Relaxed surfaces of TlBiO8N2 (P2/c)

Miller indices refer to the conventional cell with roughly a = 5.6 Å, b = 9.2 Å, c = 5.6 Å, beta = 90.3°. A slab's termination, or an adsorbate's site, needn't be the most stable one. Unless it was free, the lattice is the bulk crystal's, which may come from another functional.

A (010) slab (4 Bi, 8 N, 32 O and 4 Tl atoms), relaxed in r2SCAN+rVV10 with the first 20 atoms held:
48
Lattice="5.5832 0 0 0.1004 5.6008 0 0 0 32.5227" pbc="T T F"
Tl 0.025 1.4 12.853
Bi 2.867 4.201 12.904
O 3.647 0.689 14.301
O 1.987 2.111 14.301
O 4.963 3.358 14.284
O 0.771 5.043 14.284
N 2.817 1.4 14.976
N 0.075 4.201 14.967
O 2.817 1.4 16.177
O 0.075 4.201 16.16
O 2.867 4.201 16.346
O 0.025 1.4 16.362
N 2.867 4.201 17.547
N 0.025 1.4 17.556
O 4.912 0.557 18.239
O 0.721 2.243 18.239
O 3.697 3.49 18.222
O 2.037 4.912 18.222
Bi 2.817 1.4 19.619
Tl 0.075 4.201 19.67
O 0.025 1.4 7.207
O 2.867 4.201 7.238
N 0.025 1.4 8.399
N 2.867 4.201 8.431
O 4.906 0.56 9.086
O 0.728 2.24 9.086
O 3.711 3.5 9.115
O 2.023 4.902 9.115
Bi 2.817 1.4 10.508
Tl 0.075 4.201 10.547
O 1.5 2.979 11.617
O 4.234 5.422 11.617
O 1.454 0.181 11.791
O 4.18 2.619 11.791
O 1.504 2.981 20.732
O 4.23 5.42 20.732
O 1.449 0.178 20.906
O 4.184 2.622 20.906
Tl 0.025 1.4 21.975
Bi 2.867 4.201 22.015
O 3.661 0.699 23.408
O 1.973 2.101 23.408
O 4.956 3.361 23.437
O 0.778 5.041 23.437
N 2.817 1.4 24.092
N 0.075 4.201 24.124
O 2.817 1.4 25.285
O 0.075 4.201 25.316

A (010) slab (6 Bi, 12 N, 48 O and 6 Tl atoms), relaxed in r2SCAN+rVV10 with the first 28 atoms held:
72
Lattice="5.5832 0 0 0.1004 5.6008 0 0 0 41.6386" pbc="T T F"
O 2.817 1.4 16.177
O 0.075 4.201 16.16
O 2.867 4.201 16.346
O 0.025 1.4 16.362
N 2.867 4.201 17.547
N 0.025 1.4 17.556
O 4.912 0.557 18.239
O 0.721 2.243 18.239
O 3.697 3.49 18.222
O 2.037 4.912 18.222
Bi 2.817 1.4 19.619
Tl 0.075 4.201 19.67
O 1.502 2.98 20.735
O 4.232 5.421 20.735
O 1.452 0.18 20.903
O 4.182 2.621 20.903
Tl 0.025 1.4 21.968
Bi 2.867 4.201 22.02
O 3.647 0.689 23.417
O 1.987 2.111 23.417
O 4.963 3.358 23.4
O 0.771 5.043 23.4
N 2.817 1.4 24.092
N 0.075 4.201 24.083
O 2.817 1.4 25.293
O 0.075 4.201 25.276
O 0.025 1.4 25.478
O 2.867 4.201 25.462
O 0.025 1.4 7.207
O 2.867 4.201 7.238
N 0.025 1.4 8.399
N 2.867 4.201 8.431
O 4.906 0.56 9.086
O 0.728 2.24 9.086
O 3.711 3.5 9.115
O 2.023 4.902 9.115
Bi 2.817 1.4 10.508
Tl 0.075 4.201 10.547
O 1.5 2.979 11.617
O 4.234 5.422 11.617
O 1.454 0.181 11.791
O 4.18 2.619 11.791
Tl 0.025 1.4 12.853
Bi 2.867 4.201 12.904
O 3.647 0.689 14.301
O 1.987 2.111 14.301
O 4.963 3.358 14.284
O 0.771 5.043 14.284
N 2.817 1.4 14.976
N 0.075 4.201 14.967
N 0.025 1.4 26.672
N 2.867 4.201 26.663
O 3.697 3.49 27.338
O 2.037 4.912 27.338
O 4.912 0.557 27.355
O 0.721 2.243 27.355
Bi 2.817 1.4 28.735
Tl 0.075 4.201 28.786
O 1.504 2.981 29.848
O 4.23 5.42 29.848
O 1.449 0.178 30.022
O 4.184 2.622 30.022
Tl 0.025 1.4 31.091
Bi 2.867 4.201 31.131
O 3.661 0.699 32.524
O 1.973 2.101 32.524
O 4.956 3.361 32.553
O 0.778 5.041 32.553
N 2.817 1.4 33.208
N 0.075 4.201 33.239
O 2.817 1.4 34.401
O 0.075 4.201 34.432
